Relaxed structures: P-3m1 La2O2S(0001) on I-42d CuInSe2(101)

8 cells of La2O2S(0001) on 3 of CuInSe2(101), with [1-100] along [11-1]; the film is strained by +1.5% and −2.0% in the plane and +0.3% along its normal. The learned potential PET-MAD placed the film on the substrate, for up to three pairs of terminations. DFT then relaxed up to 6 Å on each side of the interface, with the rest of the substrate held and the rest of the film rigid, and the same atoms of each slab alone.

The interface (30 Cu, 30 In, 48 La, 48 O, 24 S and 60 Se atoms), relaxed in r2SCAN+rVV10:
240
Lattice="-2.893 6.4874 0 -14.4651 -6.4874 0 0 0 60.48" pbc="T T F"
Se -13.08 -0.687 7.295
Se -7.294 -0.687 7.295
Se -4.401 5.8 7.295
Se -15.65 -3.128 8.463
Se -9.864 -3.128 8.463
Se -6.971 3.359 8.463
In -14.028 1.174 8.671
In -8.242 1.174 8.671
In -2.456 1.174 8.671
In -11.549 -1.331 9.237
In -5.763 -1.331 9.237
In -2.87 5.156 9.237
Se -13.145 -5.708 10.198
Se -10.252 0.78 10.198
Se -4.466 0.78 10.198
Cu -14.609 -3.773 10.52
Cu -8.823 -3.773 10.52
Cu -5.93 2.715 10.52
Se -13.173 -1.92 11.233
Se -7.387 -1.92 11.233
Se -4.494 4.567 11.233
Cu -14.447 0.029 11.862
Cu -8.661 0.029 11.862
Cu -2.875 0.029 11.862
Se -13.031 1.921 12.389
Se -7.245 1.921 12.389
Se -1.458 1.921 12.389
In -11.572 -2.544 13.184
In -5.786 -2.544 13.184
In -2.893 3.944 13.184
Se -15.737 -0.599 13.831
Se -9.951 -0.599 13.831
Se -4.165 -0.599 13.831
In -14.465 -5.142 14.479
In -11.572 1.345 14.479
In -5.786 1.345 14.479
Se -13.019 -3.12 15.282
Se -7.233 -3.12 15.282
Se -4.34 3.368 15.282
Cu -14.465 -1.253 15.773
Cu -8.679 -1.253 15.773
Cu -2.893 -1.253 15.773
Se -13.193 0.691 16.421
Se -7.407 0.691 16.421
Se -1.621 0.691 16.421
Cu -11.572 -3.852 17.068
Cu -8.679 2.635 17.068
Cu -2.893 2.635 17.068
Se -15.912 -1.986 17.559
Se -10.126 -1.986 17.559
Se -7.233 4.502 17.559
In -14.465 -6.451 18.363
In -11.572 0.037 18.363
In -5.786 0.037 18.363
Se -12.844 -4.506 19.01
Se -9.951 1.981 19.01
Se -4.165 1.981 19.01
In -14.465 -2.562 19.657
In -8.679 -2.562 19.657
In -5.786 3.926 19.657
Se -13.019 -0.54 20.461
Se -7.233 -0.54 20.461
Se -1.447 -0.54 20.461
Cu -11.572 -5.16 20.952
Cu -8.679 1.327 20.952
Cu -2.893 1.327 20.952
Se -10.3 -3.216 21.599
Se -7.407 3.271 21.599
Se -1.621 3.271 21.599
Cu -11.572 -1.272 22.247
Cu -5.786 -1.272 22.247
Cu -2.893 5.216 22.247
Se -15.912 0.595 22.738
Se -10.126 0.595 22.738
Se -4.34 0.595 22.738
In -14.465 -3.87 23.542
In -8.679 -3.87 23.542
In -5.786 2.617 23.542
Se -12.844 -1.926 24.189
Se -7.058 -1.926 24.189
Se -4.165 4.561 24.189
In -14.465 0.018 24.836
In -8.679 0.018 24.836
In -2.893 0.018 24.836
Se -10.126 -4.447 25.64
Se -7.233 2.041 25.64
Se -1.447 2.041 25.64
Cu -11.572 -2.58 26.131
Cu -5.786 -2.58 26.131
Cu -2.893 3.907 26.131
Se -16.086 -0.636 26.778
Se -10.3 -0.636 26.778
Se -4.514 -0.636 26.778
Cu -14.495 -5.205 27.438
Cu -11.493 1.353 27.359
Cu -5.778 1.326 27.452
Se -13.086 -3.3 27.853
Se -10.119 3.23 27.915
Se -4.218 3.103 27.986
In -14.492 -1.303 28.726
In -8.712 -1.281 28.734
In -5.741 5.104 28.671
Se -13.01 0.776 29.12
Se -1.201 0.515 29.409
Se -7.161 0.727 29.368
In -11.705 -3.823 29.988
In -8.777 2.662 30.102
In -2.793 2.491 30.16
Se -10.358 -1.682 30.734
Cu -11.416 0.403 30.736
Se -4.369 -1.763 30.79
Cu -16.826 -0.076 30.845
Cu -5.454 0.331 30.898
Se -15.586 -2.109 30.999
Se -10.535 2.206 31.887
Se -12.68 -4.994 32.022
Se -4.421 2.045 32.073
Cu -5.678 4.121 32.337
Cu -13.81 -2.846 32.359
Cu -8.8 -2.326 32.438
O -9.225 -1.363 34.048
O -12.99 -2.674 34.1
O -5.314 4.509 34.158
O -16.242 -0.518 34.336
O -5.731 0.264 34.333
O -12.538 1.222 34.323
O -1.951 1.959 34.314
O -8.799 2.753 34.439
La -3.396 0.127 34.731
La -10.644 -3.201 34.78
La -13.917 -0.634 34.789
La -10.245 0.914 34.757
La -2.97 4.095 34.776
La -14.26 -4.842 34.854
La -6.916 -1.614 34.886
La -6.619 2.422 34.885
S -8.344 -3.455 36.747
S -11.555 -1.025 36.704
S -4.322 2.235 36.749
S -11.948 -5.021 36.758
S -15.172 -2.621 36.759
S -4.646 -1.819 36.778
S -1.108 -0.226 36.755
S -7.972 0.555 36.765
La -12.897 -2.903 38.704
La -9.281 -1.296 38.703
La -16.156 -0.484 38.702
La -5.655 0.325 38.708
La -12.529 1.142 38.705
La -2.039 1.951 38.702
La -8.911 2.762 38.704
La -5.295 4.39 38.705
O -14.208 -4.824 39.339
O -10.592 -3.202 39.339
O -6.976 -1.581 39.339
O -13.847 -0.77 39.339
O -3.36 0.041 39.339
O -10.23 0.852 39.339
O -6.614 2.474 39.339
O -2.998 4.096 39.339
O -12.898 -2.903 41.122
O -9.281 -1.281 41.122
O -16.152 -0.47 41.122
O -5.665 0.341 41.122
O -12.536 1.152 41.122
O -2.049 1.963 41.122
O -8.92 2.774 41.122
O -5.303 4.396 41.122
La -14.216 -4.813 41.759
La -10.599 -3.191 41.759
La -6.983 -1.569 41.759
La -13.854 -0.758 41.759
La -3.367 0.053 41.759
La -10.238 0.864 41.759
La -6.621 2.486 41.759
La -3.005 4.108 41.759
S -11.926 -5.079 43.707
S -8.31 -3.458 43.707
S -15.181 -2.647 43.707
S -4.694 -1.836 43.707
S -11.565 -1.025 43.707
S -1.077 -0.214 43.707
S -7.948 0.597 43.707
S -4.332 2.219 43.707
La -12.891 -2.914 45.657
La -9.275 -1.292 45.657
La -16.146 -0.481 45.657
La -5.659 0.33 45.657
La -12.53 1.141 45.657
La -2.043 1.952 45.657
La -8.914 2.763 45.657
La -5.297 4.385 45.657
O -14.208 -4.824 46.294
O -10.592 -3.202 46.294
O -6.976 -1.581 46.294
O -13.847 -0.77 46.294
O -3.36 0.041 46.294
O -10.23 0.852 46.294
O -6.614 2.474 46.294
O -2.998 4.096 46.294
O -12.898 -2.903 48.076
O -9.281 -1.281 48.076
O -16.152 -0.47 48.076
O -5.665 0.341 48.076
O -12.536 1.152 48.076
O -2.049 1.963 48.076
O -8.92 2.774 48.076
O -5.303 4.396 48.076
La -14.211 -4.814 48.71
La -10.595 -3.192 48.71
La -6.979 -1.57 48.71
La -13.85 -0.759 48.71
La -3.362 0.052 48.71
La -10.233 0.863 48.71
La -6.617 2.485 48.71
La -3.001 4.106 48.71
S -11.918 -5.084 50.673
S -8.302 -3.462 50.673
S -15.173 -2.651 50.673
S -4.686 -1.84 50.673
S -11.557 -1.029 50.673
S -1.07 -0.219 50.673
S -7.941 0.592 50.673
S -4.324 2.214 50.673
La -12.884 -2.919 52.643
La -9.267 -1.297 52.643
La -16.138 -0.486 52.643
La -5.651 0.325 52.643
La -12.522 1.136 52.643
La -2.035 1.947 52.643
La -8.906 2.757 52.643
La -5.29 4.379 52.643
O -14.21 -4.808 53.218
O -10.593 -3.186 53.218
O -6.977 -1.565 53.218
O -13.848 -0.754 53.218
O -3.361 0.057 53.218
O -10.232 0.868 53.218
O -6.616 2.49 53.218
O -2.999 4.112 53.218

The strained slab of P-3m1 La2O2S(0001) alone (48 La, 48 O and 24 S atoms), relaxed in r2SCAN+rVV10:
120
Lattice="-2.893 6.4874 0 -14.4651 -6.4874 0 0 0 33.6" pbc="T T F"
O -12.9 -2.896 7.315
O -9.283 -1.276 7.315
O -16.156 -0.465 7.315
O -5.667 0.346 7.315
O -12.538 1.157 7.315
O -2.05 1.967 7.315
O -8.922 2.778 7.315
O -5.306 4.4 7.315
La -14.226 -4.788 7.89
La -10.61 -3.166 7.89
La -6.994 -1.544 7.89
La -13.864 -0.734 7.89
La -3.377 0.078 7.89
La -10.248 0.889 7.89
La -6.631 2.511 7.89
La -3.015 4.133 7.89
S -11.934 -5.061 9.841
S -8.317 -3.44 9.841
S -15.188 -2.628 9.841
S -4.701 -1.818 9.841
S -11.572 -1.006 9.841
S -1.085 -0.196 9.841
S -7.956 0.615 9.841
S -4.339 2.237 9.841
La -12.896 -2.901 11.789
La -9.28 -1.279 11.789
La -16.151 -0.469 11.789
La -5.664 0.343 11.789
La -12.535 1.153 11.789
La -2.047 1.965 11.789
La -8.918 2.775 11.789
La -5.302 4.397 11.789
O -14.211 -4.812 12.431
O -10.595 -3.191 12.431
O -6.979 -1.569 12.431
O -13.85 -0.758 12.431
O -3.363 0.053 12.431
O -10.233 0.864 12.431
O -6.617 2.486 12.431
O -3.001 4.108 12.431
O -12.901 -2.89 14.213
O -9.284 -1.269 14.213
O -16.155 -0.458 14.213
O -5.668 0.353 14.213
O -12.539 1.164 14.213
O -2.052 1.975 14.213
O -8.923 2.786 14.213
O -5.307 4.408 14.213
La -14.219 -4.801 14.851
La -10.602 -3.179 14.851
La -6.986 -1.557 14.851
La -13.857 -0.746 14.851
La -3.37 0.065 14.851
La -10.241 0.876 14.851
La -6.624 2.498 14.851
La -3.008 4.12 14.851
S -11.929 -5.067 16.799
S -8.313 -3.446 16.799
S -15.184 -2.635 16.799
S -4.697 -1.824 16.799
S -11.568 -1.013 16.799
S -1.081 -0.202 16.799
S -7.951 0.609 16.799
S -4.335 2.231 16.799
La -12.895 -2.902 18.748
La -9.278 -1.28 18.748
La -16.149 -0.469 18.748
La -5.662 0.342 18.748
La -12.533 1.153 18.748
La -2.046 1.964 18.748
La -8.917 2.775 18.748
La -5.3 4.397 18.748
O -14.211 -4.812 19.385
O -10.595 -3.191 19.385
O -6.979 -1.569 19.385
O -13.85 -0.758 19.385
O -3.363 0.053 19.385
O -10.233 0.864 19.385
O -6.617 2.486 19.385
O -3.001 4.108 19.385
O -12.901 -2.89 21.168
O -9.284 -1.269 21.168
O -16.155 -0.458 21.168
O -5.668 0.353 21.168
O -12.539 1.164 21.168
O -2.052 1.975 21.168
O -8.923 2.786 21.168
O -5.307 4.408 21.168
La -14.214 -4.802 21.802
La -10.598 -3.18 21.802
La -6.982 -1.558 21.802
La -13.853 -0.747 21.802
La -3.366 0.064 21.802
La -10.236 0.875 21.802
La -6.62 2.497 21.802
La -3.004 4.118 21.802
S -11.922 -5.072 23.764
S -8.305 -3.45 23.764
S -15.176 -2.639 23.764
S -4.689 -1.828 23.764
S -11.56 -1.017 23.764
S -1.073 -0.207 23.764
S -7.944 0.604 23.764
S -4.327 2.226 23.764
La -12.887 -2.907 25.735
La -9.271 -1.285 25.735
La -16.142 -0.474 25.735
La -5.654 0.337 25.735
La -12.525 1.148 25.735
La -2.038 1.959 25.735
La -8.909 2.77 25.735
La -5.293 4.391 25.735
O -14.213 -4.796 26.31
O -10.597 -3.174 26.31
O -6.98 -1.553 26.31
O -13.851 -0.742 26.31
O -3.364 0.069 26.31
O -10.235 0.88 26.31
O -6.619 2.502 26.31
O -3.002 4.124 26.31

The interface (30 Cu, 30 In, 48 La, 48 O, 24 S and 60 Se atoms), relaxed in r2SCAN+rVV10:
240
Lattice="-2.893 6.4874 0 -14.4651 -6.4874 0 0 0 60.48" pbc="T T F"
Se -12.857 -4.429 7.225
Se -9.964 2.059 7.225
Se -4.178 2.059 7.225
Cu -14.464 -5.808 7.999
Cu -11.571 0.68 7.999
Cu -5.785 0.68 7.999
Cu -14.17 -3.112 8.593
Cu -8.384 -3.112 8.593
Cu -5.491 3.376 8.593
Se -13.161 -0.758 8.773
Se -7.375 -0.758 8.773
Se -4.482 5.729 8.773
In -11.69 -5.101 9.417
In -8.797 1.387 9.417
In -3.011 1.387 9.417
Se -15.82 -3.203 10.231
Se -10.034 -3.203 10.231
Se -7.141 3.284 10.231
In -11.594 -1.179 10.821
In -5.808 -1.179 10.821
In -2.915 5.309 10.821
Se -13.01 -5.686 11.623
Se -10.117 0.802 11.623
Se -4.331 0.802 11.623
Cu -14.465 -3.834 12.115
Cu -8.679 -3.834 12.115
Cu -5.786 2.654 12.115
Se -13.193 -1.889 12.762
Se -7.407 -1.889 12.762
Se -4.514 4.598 12.762
Cu -14.465 0.055 13.41
Cu -8.679 0.055 13.41
Cu -2.893 0.055 13.41
Se -13.019 1.922 13.901
Se -7.233 1.922 13.901
Se -1.447 1.921 13.901
In -11.572 -2.544 14.704
In -5.786 -2.544 14.704
In -2.893 3.944 14.704
Se -15.737 -0.599 15.352
Se -9.951 -0.599 15.352
Se -4.165 -0.599 15.352
In -14.465 -5.142 15.999
In -11.572 1.345 15.999
In -5.786 1.345 15.999
Se -13.019 -3.12 16.803
Se -7.233 -3.12 16.803
Se -4.34 3.368 16.803
Cu -14.465 -1.253 17.294
Cu -8.679 -1.253 17.294
Cu -2.893 -1.253 17.294
Se -13.193 0.691 17.941
Se -7.407 0.691 17.941
Se -1.621 0.691 17.941
Cu -11.572 -3.852 18.588
Cu -8.679 2.635 18.588
Cu -2.893 2.635 18.588
Se -15.912 -1.986 19.079
Se -10.126 -1.986 19.079
Se -7.233 4.502 19.079
In -14.465 -6.451 19.883
In -11.572 0.037 19.883
In -5.786 0.037 19.883
Se -12.844 -4.506 20.53
Se -9.951 1.981 20.53
Se -4.165 1.981 20.53
In -14.465 -2.562 21.178
In -8.679 -2.562 21.178
In -5.786 3.926 21.178
Se -13.019 -0.54 21.982
Se -7.233 -0.54 21.982
Se -1.447 -0.54 21.982
Cu -11.572 -5.16 22.473
Cu -8.679 1.327 22.473
Cu -2.893 1.327 22.473
Se -10.3 -3.216 23.12
Se -7.407 3.271 23.12
Se -1.621 3.271 23.12
Cu -11.572 -1.272 23.767
Cu -5.786 -1.272 23.767
Cu -2.893 5.216 23.767
Se -15.912 0.595 24.258
Se -10.126 0.595 24.258
Se -4.34 0.595 24.258
In -14.465 -3.87 25.062
In -8.679 -3.87 25.062
In -5.786 2.617 25.062
Se -12.844 -1.926 25.709
Se -7.058 -1.926 25.709
Se -4.165 4.561 25.709
In -14.465 0.018 26.357
In -8.679 0.018 26.357
In -2.893 0.018 26.357
Se -10.123 -4.472 27.164
Se -7.229 2.042 27.173
Se -1.469 2.04 27.168
Cu -11.625 -2.636 27.675
Cu -5.759 -2.537 27.694
Cu -2.939 3.895 27.703
Se -10.282 -0.704 28.244
Se -16.074 -0.64 28.263
Se -4.516 -0.559 28.321
Cu -14.643 -5.327 29.011
Cu -11.683 1.116 28.967
Cu -5.88 1.372 29.096
Se -10.247 3.061 29.297
Se -13.122 -3.446 29.38
Se -4.395 3.249 29.521
In -14.373 -1.289 30.178
In -8.585 -1.268 30.164
In -2.806 -1.065 30.27
In -8.073 2.699 30.58
In -11.117 -3.865 30.932
Se -12.672 0.492 31.054
Se -6.935 0.462 31.078
Se -1.331 0.859 31.112
In -2.874 2.879 31.676
Se -16.228 -1.321 31.875
Se -10.34 -1.728 31.978
Se -7.151 4.416 32.162
O -3.189 2.778 33.734
O -10.476 -4.088 34.301
O -6.876 -2.42 34.327
O -13.961 -5.632 34.39
O -13.637 -1.57 34.363
O -3.142 -0.796 34.403
O -10.037 0.099 34.358
O -6.491 1.58 34.364
La -5.522 -0.524 34.827
La -12.322 0.328 34.818
La -1.836 0.982 34.831
La -5.237 3.454 34.82
La -12.705 -3.725 34.928
La -9.109 -2.138 34.862
La -15.844 -1.193 34.909
La -8.768 1.928 34.901
S -15.063 -3.484 36.773
S -11.385 -1.859 36.835
S -7.769 -0.254 36.83
S -14.62 0.579 36.837
S -4.138 1.384 36.786
S -11.045 2.189 36.83
S -7.427 3.814 36.822
S -3.76 5.358 36.766
La -14.045 -5.656 38.761
La -10.418 -4.022 38.763
La -6.815 -2.407 38.756
La -13.676 -1.595 38.763
La -3.197 -0.79 38.751
La -10.062 0.027 38.755
La -6.45 1.643 38.753
La -2.838 3.263 38.752
O -12.727 -3.741 39.395
O -9.111 -2.12 39.395
O -15.982 -1.309 39.395
O -5.495 -0.498 39.395
O -12.366 0.313 39.395
O -1.878 1.124 39.395
O -8.749 1.935 39.395
O -5.133 3.557 39.395
O -14.038 -5.663 41.178
O -10.422 -4.041 41.178
O -6.806 -2.42 41.178
O -13.676 -1.609 41.178
O -3.189 -0.798 41.178
O -10.06 0.013 41.178
O -6.444 1.635 41.178
O -2.828 3.257 41.178
La -12.72 -3.753 41.816
La -9.104 -2.131 41.816
La -15.975 -1.32 41.816
La -5.488 -0.509 41.816
La -12.358 0.301 41.816
La -1.871 1.112 41.816
La -8.742 1.923 41.816
La -5.126 3.545 41.816
S -15.009 -3.486 43.764
S -11.393 -1.865 43.764
S -7.777 -0.243 43.764
S -14.648 0.568 43.764
S -4.16 1.379 43.764
S -11.031 2.19 43.764
S -7.415 3.812 43.764
S -3.799 5.434 43.764
La -14.044 -5.652 45.713
La -10.428 -4.03 45.713
La -6.812 -2.409 45.713
La -13.683 -1.598 45.713
La -3.195 -0.787 45.713
La -10.066 0.024 45.713
La -6.45 1.646 45.713
La -2.834 3.268 45.713
O -12.727 -3.741 46.35
O -9.111 -2.12 46.35
O -15.982 -1.309 46.35
O -5.495 -0.498 46.35
O -12.366 0.313 46.35
O -1.878 1.124 46.35
O -8.749 1.935 46.35
O -5.133 3.557 46.35
O -14.038 -5.663 48.133
O -10.422 -4.041 48.133
O -6.806 -2.42 48.133
O -13.676 -1.609 48.133
O -3.189 -0.798 48.133
O -10.06 0.013 48.133
O -6.444 1.635 48.133
O -2.828 3.257 48.133
La -12.724 -3.752 48.767
La -9.108 -2.13 48.767
La -15.979 -1.319 48.767
La -5.492 -0.509 48.767
La -12.363 0.302 48.767
La -1.876 1.113 48.767
La -8.747 1.924 48.767
La -5.13 3.546 48.767
S -15.017 -3.482 50.729
S -11.401 -1.86 50.729
S -7.785 -0.238 50.729
S -14.656 0.573 50.729
S -4.168 1.384 50.729
S -11.039 2.195 50.729
S -7.423 3.817 50.729
S -3.807 5.438 50.729
La -14.052 -5.647 52.7
La -10.436 -4.025 52.7
La -6.819 -2.403 52.7
La -13.69 -1.592 52.7
La -3.203 -0.781 52.7
La -10.074 0.03 52.7
La -6.458 1.651 52.7
La -2.841 3.273 52.7
O -12.726 -3.758 53.275
O -9.11 -2.136 53.275
O -15.981 -1.325 53.275
O -5.493 -0.514 53.275
O -12.364 0.297 53.275
O -1.877 1.108 53.275
O -8.748 1.919 53.275
O -5.132 3.541 53.275
